Relaxed surfaces of Ta11Pt4 (P42/mnm)

Miller indices refer to the conventional cell with roughly a = 10.0 Å, c = 5.2 Å. A slab's termination, or an adsorbate's site, needn't be the most stable one. Unless it was free, the lattice is the bulk crystal's, which may come from another functional.

A (110) slab (16 Pt and 44 Ta atoms), relaxed in r2SCAN with the first 30 atoms held:
60
Lattice="5.1916 0 0 0 14.0849 0 0 0 27.6179" pbc="T T F"
Pt 0 4.859 6.417
Pt 0 9.226 6.417
Ta 0 0 6.684
Ta 2.596 4.12 7.083
Ta 2.596 9.965 7.083
Pt 2.596 1.408 7.203
Pt 2.596 12.677 7.203
Ta 1.315 7.042 7.502
Ta 3.876 7.042 7.502
Ta 0 2.361 7.7
Ta 0 11.724 7.7
Ta 0 4.654 9.001
Ta 0 9.431 9.001
Ta 1.304 0 9.335
Ta 3.887 0 9.335
Ta 2.596 2.942 9.481
Ta 2.596 11.143 9.481
Pt 2.596 5.671 9.563
Pt 2.596 8.414 9.563
Ta 0 7.042 10.437
Pt 0 2.332 10.509
Pt 0 11.753 10.509
Ta 0 0 11.875
Ta 2.596 1.438 11.875
Ta 1.277 4.475 11.875
Ta 3.914 4.475 11.875
Ta 2.596 7.042 11.875
Ta 1.277 9.61 11.875
Ta 3.914 9.61 11.875
Ta 2.596 12.647 11.875
Pt 0 2.35 13.247
Pt 0 11.735 13.247
Ta 0 7.042 13.314
Ta 2.596 2.904 14.235
Pt 2.596 5.67 14.186
Pt 2.596 8.415 14.186
Ta 2.596 11.181 14.235
Ta 1.315 0 14.415
Ta 3.876 0 14.415
Ta 0 4.7 14.829
Ta 0 9.385 14.829
Ta 0 2.324 16.036
Ta 0 11.761 16.036
Ta 1.294 7.042 16.318
Ta 3.897 7.042 16.318
Pt 2.596 1.333 16.536
Pt 2.596 12.752 16.536
Ta 2.596 4.17 16.559
Ta 2.596 9.915 16.559
Ta 0 0 17.543
Pt 0 4.725 17.763
Pt 0 9.36 17.763
Ta 1.305 2.512 18.696
Ta 3.887 2.512 18.696
Ta 2.596 5.679 18.701
Ta 2.596 8.406 18.701
Ta 1.305 11.573 18.696
Ta 3.887 11.573 18.696
Ta 0 7.042 18.917
Ta 2.596 0 19.068

A (110) slab (16 Pt and 44 Ta atoms), relaxed in r2SCAN with the first 30 atoms held:
60
Lattice="5.1916 0 0 0 14.0849 0 0 0 27.6179" pbc="T T F"
Ta 2.596 0 6.048
Ta 0 7.042 6.21
Ta 1.304 2.516 6.418
Ta 3.888 2.516 6.418
Ta 2.596 5.677 6.422
Ta 2.596 8.407 6.422
Ta 1.304 11.569 6.418
Ta 3.888 11.569 6.418
Pt 0 4.724 7.373
Pt 0 9.361 7.373
Ta 0 0 7.573
Pt 2.596 1.336 8.572
Ta 2.596 4.168 8.565
Ta 2.596 9.917 8.565
Pt 2.596 12.749 8.572
Ta 1.295 7.042 8.8
Ta 3.897 7.042 8.8
Ta 0 2.329 9.087
Ta 0 11.755 9.087
Ta 0 4.69 10.338
Ta 0 9.395 10.338
Ta 1.319 0 10.675
Ta 3.873 0 10.675
Ta 2.596 2.904 10.89
Pt 2.596 5.675 10.911
Pt 2.596 8.409 10.911
Ta 2.596 11.181 10.89
Ta 0 7.042 11.804
Pt 0 2.332 11.875
Pt 0 11.753 11.875
Ta 0 0 13.229
Ta 1.281 4.46 13.236
Ta 3.911 4.46 13.236
Ta 2.596 7.042 13.211
Ta 1.281 9.625 13.236
Ta 3.911 9.625 13.236
Ta 2.596 1.452 13.283
Ta 2.596 12.633 13.283
Pt 0 2.312 14.628
Pt 0 11.773 14.628
Ta 0 7.042 14.666
Pt 2.596 5.673 15.536
Pt 2.596 8.412 15.536
Ta 2.596 2.95 15.651
Ta 2.596 11.135 15.651
Ta 1.305 0 15.789
Ta 3.887 0 15.789
Ta 0 4.654 16.11
Ta 0 9.431 16.11
Ta 0 2.366 17.429
Ta 0 11.719 17.429
Ta 1.315 7.042 17.599
Ta 3.877 7.042 17.599
Pt 2.596 1.411 17.919
Pt 2.596 12.674 17.919
Ta 2.596 4.134 18.036
Ta 2.596 9.951 18.036
Ta 0 0 18.438
Pt 0 4.865 18.698
Pt 0 9.22 18.698

A (110) slab with F added as an adsorbate (1 F, 32 Pt and 88 Ta atoms), relaxed in r2SCAN with the first 60 atoms held:
121
Lattice="10.3833 0 0 0 14.0849 0 0 0 27.6179" pbc="T T F"
Pt 0 4.859 6.417
Pt 5.192 4.859 6.417
Pt 0 9.226 6.417
Pt 5.192 9.226 6.417
Ta 0 0 6.684
Ta 5.192 0 6.684
Ta 2.596 4.12 7.083
Ta 7.787 4.12 7.083
Ta 2.596 9.965 7.083
Ta 7.787 9.965 7.083
Pt 2.596 1.408 7.203
Pt 7.787 1.408 7.203
Pt 2.596 12.677 7.203
Pt 7.787 12.677 7.203
Ta 1.315 7.042 7.502
Ta 3.876 7.042 7.502
Ta 6.507 7.042 7.502
Ta 9.068 7.042 7.502
Ta 0 2.361 7.7
Ta 5.192 2.361 7.7
Ta 0 11.724 7.7
Ta 5.192 11.724 7.7
Ta 0 4.654 9.001
Ta 5.192 4.654 9.001
Ta 0 9.431 9.001
Ta 5.192 9.431 9.001
Ta 1.304 0 9.335
Ta 3.887 0 9.335
Ta 6.496 0 9.335
Ta 9.079 0 9.335
Ta 2.596 2.942 9.481
Ta 7.787 2.942 9.481
Ta 2.596 11.143 9.481
Ta 7.787 11.143 9.481
Pt 2.596 5.671 9.563
Pt 7.787 5.671 9.563
Pt 2.596 8.414 9.563
Pt 7.787 8.414 9.563
Ta 0 7.042 10.437
Ta 5.192 7.042 10.437
Pt 0 2.332 10.509
Pt 5.192 2.332 10.509
Pt 0 11.753 10.509
Pt 5.192 11.753 10.509
Ta 0 0 11.875
Ta 5.192 0 11.875
Ta 2.596 1.438 11.875
Ta 7.787 1.438 11.875
Ta 1.277 4.475 11.875
Ta 3.914 4.475 11.875
Ta 6.469 4.475 11.875
Ta 9.106 4.475 11.875
Ta 2.596 7.042 11.875
Ta 7.787 7.042 11.875
Ta 1.277 9.61 11.875
Ta 3.914 9.61 11.875
Ta 6.469 9.61 11.875
Ta 9.106 9.61 11.875
Ta 2.596 12.647 11.875
Ta 7.787 12.647 11.875
Pt 0 2.349 13.242
Pt 0 11.736 13.242
Pt 5.192 2.355 13.25
Ta 0 7.043 13.33
Ta 5.192 7.042 13.316
Pt 5.192 11.73 13.25
Ta 2.584 2.901 14.233
Ta 7.799 2.901 14.233
Pt 2.59 5.671 14.194
Pt 7.794 5.671 14.194
Pt 2.589 8.414 14.194
Pt 7.794 8.414 14.194
Ta 2.585 11.184 14.233
Ta 7.799 11.184 14.233
Ta 1.314 0 14.421
Ta 3.875 0 14.405
Ta 6.508 0 14.405
Ta 9.07 0 14.421
Ta 0 4.703 14.826
Ta 5.192 4.695 14.827
Ta 0 9.382 14.825
Ta 5.192 9.39 14.827
Ta 0 2.343 16.038
Ta 5.192 2.315 16.034
Ta 0 11.743 16.037
Ta 5.192 11.769 16.035
Ta 3.888 7.043 16.322
Ta 6.495 7.043 16.322
Ta 1.298 7.043 16.356
Ta 9.085 7.043 16.356
Pt 2.606 1.331 16.535
Pt 7.777 1.331 16.535
Pt 2.606 12.753 16.535
Pt 7.778 12.753 16.535
Ta 2.625 4.163 16.553
Ta 7.758 4.163 16.553
Ta 2.627 9.922 16.553
Ta 7.756 9.922 16.553
Ta 0 0.001 17.53
Ta 5.192 0 17.549
Pt 0 4.785 17.714
Pt 0 9.303 17.711
Pt 5.192 4.722 17.765
Pt 5.192 9.361 17.768
Ta 1.309 2.533 18.672
Ta 3.887 2.512 18.711
Ta 6.496 2.512 18.711
Ta 9.074 2.533 18.672
Ta 2.514 5.667 18.679
Ta 7.869 5.667 18.679
Ta 2.511 8.419 18.679
Ta 7.872 8.419 18.679
Ta 1.309 11.553 18.672
Ta 3.887 11.574 18.71
Ta 6.497 11.574 18.71
Ta 9.075 11.553 18.672
Ta 5.192 7.04 18.876
Ta 2.576 0.001 19.058
Ta 7.808 0.001 19.058
Ta 0 7.044 19.317
F 0 7.053 21.189

A (110) slab with F added as an adsorbate (1 F, 32 Pt and 88 Ta atoms), relaxed in r2SCAN with the first 60 atoms held:
121
Lattice="10.3833 0 0 0 14.0849 0 0 0 27.6179" pbc="T T F"
Pt 0 4.859 6.417
Pt 5.192 4.859 6.417
Pt 0 9.226 6.417
Pt 5.192 9.226 6.417
Ta 0 0 6.684
Ta 5.192 0 6.684
Ta 2.596 4.12 7.083
Ta 7.787 4.12 7.083
Ta 2.596 9.965 7.083
Ta 7.787 9.965 7.083
Pt 2.596 1.408 7.203
Pt 7.787 1.408 7.203
Pt 2.596 12.677 7.203
Pt 7.787 12.677 7.203
Ta 1.315 7.042 7.502
Ta 3.876 7.042 7.502
Ta 6.507 7.042 7.502
Ta 9.068 7.042 7.502
Ta 0 2.361 7.7
Ta 5.192 2.361 7.7
Ta 0 11.724 7.7
Ta 5.192 11.724 7.7
Ta 0 4.654 9.001
Ta 5.192 4.654 9.001
Ta 0 9.431 9.001
Ta 5.192 9.431 9.001
Ta 1.304 0 9.335
Ta 3.887 0 9.335
Ta 6.496 0 9.335
Ta 9.079 0 9.335
Ta 2.596 2.942 9.481
Ta 7.787 2.942 9.481
Ta 2.596 11.143 9.481
Ta 7.787 11.143 9.481
Pt 2.596 5.671 9.563
Pt 7.787 5.671 9.563
Pt 2.596 8.414 9.563
Pt 7.787 8.414 9.563
Ta 0 7.042 10.437
Ta 5.192 7.042 10.437
Pt 0 2.332 10.509
Pt 5.192 2.332 10.509
Pt 0 11.753 10.509
Pt 5.192 11.753 10.509
Ta 0 0 11.875
Ta 5.192 0 11.875
Ta 2.596 1.438 11.875
Ta 7.787 1.438 11.875
Ta 1.277 4.475 11.875
Ta 3.914 4.475 11.875
Ta 6.469 4.475 11.875
Ta 9.106 4.475 11.875
Ta 2.596 7.042 11.875
Ta 7.787 7.042 11.875
Ta 1.277 9.61 11.875
Ta 3.914 9.61 11.875
Ta 6.469 9.61 11.875
Ta 9.106 9.61 11.875
Ta 2.596 12.647 11.875
Ta 7.787 12.647 11.875
Pt 0 2.347 13.247
Pt 5.192 2.352 13.249
Pt 0 11.733 13.246
Pt 5.192 11.739 13.245
Ta 0 7.043 13.312
Ta 5.192 7.04 13.31
Ta 2.598 2.901 14.235
Ta 7.785 2.901 14.235
Pt 2.594 5.67 14.188
Pt 7.789 5.67 14.188
Pt 2.595 8.415 14.188
Pt 7.788 8.415 14.188
Ta 2.596 11.183 14.238
Ta 7.787 11.183 14.238
Ta 1.312 14.075 14.428
Ta 3.874 14.083 14.411
Ta 6.509 14.083 14.411
Ta 9.071 14.075 14.428
Ta 0 4.703 14.826
Ta 5.192 4.701 14.834
Ta 0 9.388 14.827
Ta 5.192 9.395 14.81
Ta 0 2.335 16.027
Ta 5.192 2.315 16.036
Ta 0 11.753 16.041
Ta 5.192 11.76 16.03
Ta 1.296 7.044 16.321
Ta 3.897 7.04 16.316
Ta 6.486 7.04 16.316
Ta 9.088 7.044 16.321
Pt 2.596 1.322 16.537
Pt 7.787 1.322 16.537
Ta 2.593 9.916 16.549
Ta 7.791 9.916 16.549
Ta 2.603 4.166 16.556
Ta 7.781 4.166 16.556
Pt 2.64 12.739 16.57
Pt 7.743 12.739 16.57
Ta 0 0.007 17.513
Ta 5.192 14.07 17.563
Pt 5.192 9.393 17.712
Pt 0 4.744 17.754
Pt 5.192 4.715 17.771
Pt 0 9.345 17.758
Ta 1.302 2.543 18.678
Ta 3.884 2.491 18.703
Ta 6.499 2.491 18.703
Ta 9.082 2.543 18.678
Ta 2.597 5.675 18.698
Ta 7.786 5.675 18.698
Ta 2.592 8.426 18.696
Ta 7.792 8.426 18.696
Ta 1.311 11.557 18.685
Ta 9.072 11.557 18.685
Ta 3.893 11.583 18.815
Ta 6.49 11.583 18.815
Ta 0 7.04 18.927
Ta 5.192 7.07 18.878
Ta 2.515 0.02 19.061
Ta 7.868 0.02 19.061
F 5.192 11.531 20.459

A (110) slab (32 Pt and 88 Ta atoms), relaxed in r2SCAN with the first 60 atoms held:
120
Lattice="10.3833 0 0 0 14.0849 0 0 0 27.6179" pbc="T T F"
Pt 0 4.859 6.417
Pt 5.192 4.859 6.417
Pt 0 9.226 6.417
Pt 5.192 9.226 6.417
Ta 0 0 6.684
Ta 5.192 0 6.684
Ta 2.596 4.12 7.083
Ta 7.787 4.12 7.083
Ta 2.596 9.965 7.083
Ta 7.787 9.965 7.083
Pt 2.596 1.408 7.203
Pt 7.787 1.408 7.203
Pt 2.596 12.677 7.203
Pt 7.787 12.677 7.203
Ta 1.315 7.042 7.502
Ta 3.876 7.042 7.502
Ta 6.507 7.042 7.502
Ta 9.068 7.042 7.502
Ta 0 2.361 7.7
Ta 5.192 2.361 7.7
Ta 0 11.724 7.7
Ta 5.192 11.724 7.7
Ta 0 4.654 9.001
Ta 5.192 4.654 9.001
Ta 0 9.431 9.001
Ta 5.192 9.431 9.001
Ta 1.304 0 9.335
Ta 3.887 0 9.335
Ta 6.496 0 9.335
Ta 9.079 0 9.335
Ta 2.596 2.942 9.481
Ta 7.787 2.942 9.481
Ta 2.596 11.143 9.481
Ta 7.787 11.143 9.481
Pt 2.596 5.671 9.563
Pt 7.787 5.671 9.563
Pt 2.596 8.414 9.563
Pt 7.787 8.414 9.563
Ta 0 7.042 10.437
Ta 5.192 7.042 10.437
Pt 0 2.332 10.509
Pt 5.192 2.332 10.509
Pt 0 11.753 10.509
Pt 5.192 11.753 10.509
Ta 0 0 11.875
Ta 5.192 0 11.875
Ta 2.596 1.438 11.875
Ta 7.787 1.438 11.875
Ta 1.277 4.475 11.875
Ta 3.914 4.475 11.875
Ta 6.469 4.475 11.875
Ta 9.106 4.475 11.875
Ta 2.596 7.042 11.875
Ta 7.787 7.042 11.875
Ta 1.277 9.61 11.875
Ta 3.914 9.61 11.875
Ta 6.469 9.61 11.875
Ta 9.106 9.61 11.875
Ta 2.596 12.647 11.875
Ta 7.787 12.647 11.875
Pt 0 2.352 13.247
Pt 5.192 2.352 13.246
Pt 0 11.733 13.247
Pt 5.192 11.733 13.247
Ta 0 7.043 13.313
Ta 5.192 7.042 13.312
Ta 2.596 2.903 14.236
Ta 7.788 2.903 14.236
Pt 2.596 5.669 14.19
Pt 7.787 5.669 14.19
Pt 2.596 8.414 14.19
Pt 7.787 8.414 14.19
Ta 2.596 11.181 14.236
Ta 7.788 11.181 14.236
Ta 1.315 0 14.416
Ta 3.876 -0.001 14.414
Ta 6.507 -0.001 14.414
Ta 9.069 0 14.416
Ta 0 4.7 14.83
Ta 5.192 4.7 14.829
Ta 0 9.384 14.83
Ta 5.192 9.384 14.83
Ta 0 2.325 16.035
Ta 5.192 2.324 16.032
Ta 0 11.759 16.036
Ta 5.192 11.759 16.034
Ta 1.295 7.042 16.322
Ta 3.896 7.042 16.323
Ta 6.487 7.042 16.323
Ta 9.089 7.042 16.322
Pt 2.597 1.333 16.537
Pt 7.786 1.333 16.537
Pt 2.597 12.75 16.538
Pt 7.786 12.75 16.538
Ta 2.595 4.169 16.558
Ta 7.788 4.169 16.558
Ta 2.596 9.915 16.559
Ta 7.788 9.915 16.559
Ta 0 -0.001 17.542
Ta 5.192 -0.001 17.542
Pt 0 4.724 17.762
Pt 5.192 4.723 17.76
Pt 0 9.359 17.762
Pt 5.192 9.359 17.761
Ta 1.307 2.51 18.695
Ta 3.887 2.509 18.695
Ta 6.497 2.509 18.695
Ta 9.076 2.51 18.695
Ta 2.597 5.67 18.704
Ta 7.786 5.67 18.704
Ta 2.598 8.411 18.705
Ta 7.786 8.411 18.705
Ta 1.307 11.574 18.697
Ta 3.886 11.574 18.696
Ta 6.497 11.574 18.696
Ta 9.076 11.574 18.697
Ta 0 7.043 18.913
Ta 5.192 7.04 18.915
Ta 2.596 0 19.074
Ta 7.787 0 19.074
